Relaxed structures: P63/mmc YCuO2(11-22) on I-4 ZnIn2Te4(001)

1 cell of YCuO2(11-22) on 2 of ZnIn2Te4(001), with [1-100] along [010]; the film is strained by +3.6% and +0.9% in the plane and −2.3% along its normal. The learned potential PET-MAD placed the film on the substrate, for up to three pairs of terminations. DFT then relaxed up to 6 Å on each side of the interface, with the rest of the substrate held and the rest of the film rigid, and the same atoms of each slab alone.

The interface (22 Cu, 16 In, 44 O, 32 Te, 22 Y and 8 Zn atoms), relaxed in r2SCAN+rVV10:
144
Lattice="0 6.1529 0 -12.3058 0 0 0 0 56" pbc="T T F"
Te -7.556 1.841 7.123
Te -10.901 4.318 7.128
Te -1.192 1.985 7.277
Te -4.968 4.168 7.272
In -3.076 6.149 7.622
Zn -9.231 3.079 8.73
In -6.428 0.038 8.825
In -12.042 6.115 8.828
Zn -3.082 3.077 8.926
Te -4.408 1.337 10.455
Te -10.449 1.47 10.53
Te -8.009 4.682 10.534
Te -1.75 4.812 10.456
In -6.153 3.076 11.9
In 0 3.076 11.9
Te -7.782 1.31 13.359
Te -1.629 1.31 13.359
Te -10.677 4.843 13.359
Te -4.524 4.843 13.359
Zn -6.153 0 14.995
Zn 0 0 14.995
In -9.229 3.076 14.995
In -3.077 3.076 14.995
Te -10.996 1.629 16.632
Te -4.843 1.629 16.632
Te -7.463 4.524 16.632
Te -1.31 4.524 16.632
In -9.229 0 18.091
In -3.077 0 18.091
Te -7.6 1.766 19.55
Te -1.447 1.766 19.55
Te -10.859 4.387 19.55
Te -4.705 4.387 19.55
In -6.153 0 21.187
In 0 0 21.187
Zn -9.229 3.076 21.187
Zn -3.077 3.076 21.187
Te -10.54 1.447 22.824
Te -4.387 1.447 22.824
Te -7.919 4.705 22.824
Te -1.766 4.705 22.824
In -6.153 3.076 24.283
In 0 3.076 24.283
Te -10.644 4.898 25.644
Te -7.704 1.208 25.73
Te -1.707 1.384 25.721
Te -4.494 4.757 25.805
In -9.173 3.079 27.173
Zn -0.099 6.102 27.2
Zn -5.94 0.099 27.443
In -3.144 2.997 27.596
Te -11.083 1.76 28.839
Te -7.398 4.354 28.927
Te -1.449 4.779 28.958
Te -4.801 1.53 29.261
In -9.301 6.105 29.891
Cu -0.609 2.813 30.223
O -8.207 1.13 31.168
O -1.672 1.873 31.378
Y -2.831 0.058 31.51
Y -8.956 3.093 31.577
O -10.029 5.076 31.644
O -3.884 4.365 32.054
Cu -11.799 5.068 32.154
Cu -5.635 4.264 32.402
O -7.458 4.176 32.704
O -1.231 5.148 32.7
Y -2.345 3.127 33.038
Y -8.46 0.071 33.115
O -3.285 1.044 33.473
O -9.409 2.152 33.492
Cu -5.048 1.031 33.922
Cu -11.185 2.142 33.935
O -6.837 1.069 34.318
O -0.636 2.102 34.375
Y -1.617 0.051 34.703
Y -7.737 3.145 34.747
O -2.604 4.173 35.125
O -8.773 5.165 35.097
Cu -4.376 4.181 35.571
Cu -10.54 5.174 35.566
O -6.163 4.168 36.008
O -0.002 5.189 36.004
Y -0.986 3.131 36.35
Y -7.138 0.051 36.352
O -2.018 1.102 36.679
O -8.17 2.107 36.682
Cu -3.794 1.085 37.172
Cu -9.946 2.095 37.173
O -5.57 1.074 37.666
O -11.723 2.083 37.665
Y -0.446 0.054 37.992
Y -6.598 3.128 37.995
O -1.478 4.178 38.321
O -7.63 5.184 38.324
Cu -3.254 4.161 38.815
Cu -9.406 5.172 38.815
O -5.03 4.15 39.309
O -11.184 5.16 39.308
Y -6.058 0.051 39.637
Y -12.212 3.131 39.634
O -0.938 1.102 39.964
O -7.09 2.107 39.966
Cu -2.714 1.085 40.457
Cu -8.867 2.095 40.457
O -10.644 2.083 40.95
O -4.49 1.074 40.951
Y -11.672 0.054 41.277
Y -5.518 3.128 41.279
O -0.398 4.178 41.606
O -6.55 5.184 41.608
Cu -2.174 4.161 42.099
Cu -8.327 5.172 42.099
O -3.951 4.15 42.593
O -10.104 5.16 42.592
Y -4.979 0.051 42.922
Y -11.133 3.131 42.919
O -12.164 1.102 43.248
O -6.01 2.107 43.251
Cu -1.621 1.115 43.671
Cu -7.789 2.094 43.698
O -3.386 1.124 44.164
O -9.55 2.093 44.183
Y -10.548 0.061 44.523
Y -4.456 3.139 44.597
O -11.506 4.167 44.905
O -5.333 5.201 44.945
Cu -7.121 5.25 45.332
Cu -0.961 4.2 45.419
O -2.782 4.144 45.836
O -8.881 5.211 45.805
Y -3.597 0.099 46.061
Y -9.848 3.137 46.277
O -10.866 1.073 46.558
O -4.702 2.032 46.596
Cu -6.516 1.959 46.87
Cu -0.324 0.882 46.977
O -2.088 0.978 47.282
O -8.265 1.919 47.294
Y -9.354 0.06 47.672
Y -2.734 2.947 47.718
O -10.375 4.354 48.036
Cu -12.169 4.263 48.352
O -1.544 4.063 48.879

The strained slab of P63/mmc YCuO2(11-22) alone (22 Cu, 44 O and 22 Y atoms), relaxed in r2SCAN+rVV10:
88
Lattice="0 6.1529 0 -12.3058 0 0 0 0 32" pbc="T T F"
O -10.632 2.176 6.78
Cu -0.021 2.01 7.287
O -1.812 1.888 7.624
Y -9.493 3.326 7.942
Y -2.868 0.062 7.978
O -3.936 4.342 8.38
O -10.122 5.296 8.392
Cu -11.88 5.376 8.712
Cu -5.691 4.304 8.765
O -7.504 4.24 9.04
O -1.348 5.203 9.079
Y -2.326 3.128 9.36
Y -8.611 0.015 9.607
O -3.319 1.068 9.848
O -9.416 2.123 9.819
Cu -11.237 2.055 10.212
Cu -5.078 1.032 10.305
O -6.856 1.061 10.692
O -0.684 2.091 10.733
Y -7.739 3.129 11.04
Y -1.66 0.052 11.113
O -2.634 4.16 11.477
O -8.809 5.144 11.51
Cu -4.404 4.171 11.929
Cu -10.58 5.167 11.974
O -6.189 4.164 12.366
O -0.047 5.187 12.383
Y -7.165 0.053 12.722
Y -1.013 3.133 12.719
O -2.044 1.104 13.049
O -8.196 2.109 13.051
Cu -3.821 1.087 13.542
Cu -9.973 2.097 13.542
O -5.597 1.076 14.036
O -11.75 2.085 14.035
Y -0.473 0.056 14.362
Y -6.625 3.13 14.364
O -1.505 4.181 14.691
O -7.657 5.186 14.694
Cu -3.281 4.163 15.184
Cu -9.433 5.174 15.184
O -5.057 4.152 15.678
O -11.21 5.162 15.677
Y -6.085 0.053 16.006
Y -12.239 3.133 16.004
O -0.965 1.104 16.333
O -7.117 2.109 16.336
Cu -2.741 1.087 16.826
Cu -8.894 2.097 16.827
O -4.517 1.076 17.321
O -10.671 2.085 17.32
Y -11.699 0.056 17.646
Y -5.545 3.13 17.649
O -0.425 4.181 17.976
O -6.577 5.186 17.978
Cu -2.201 4.163 18.469
Cu -8.354 5.174 18.469
O -3.978 4.152 18.963
O -10.131 5.162 18.962
Y -5.005 0.053 19.291
Y -11.159 3.133 19.288
O -12.191 1.104 19.618
O -6.037 2.109 19.62
Cu -1.648 1.117 20.041
Cu -7.816 2.096 20.067
O -3.413 1.126 20.533
O -9.577 2.095 20.553
Y -10.575 0.063 20.892
Y -4.483 3.141 20.967
O -11.533 4.169 21.274
O -5.36 5.203 21.315
Cu -7.148 5.252 21.701
Cu -0.988 4.202 21.789
O -2.809 4.146 22.205
O -8.908 5.213 22.174
Y -3.624 0.101 22.431
Y -9.874 3.139 22.646
O -10.893 1.075 22.928
O -4.729 2.034 22.966
Cu -6.543 1.961 23.239
Cu -0.351 0.884 23.347
O -2.115 0.98 23.652
O -8.292 1.921 23.663
Y -9.381 0.062 24.042
Y -2.761 2.949 24.087
O -10.401 4.356 24.406
Cu -12.196 4.265 24.721
O -1.57 4.065 25.249
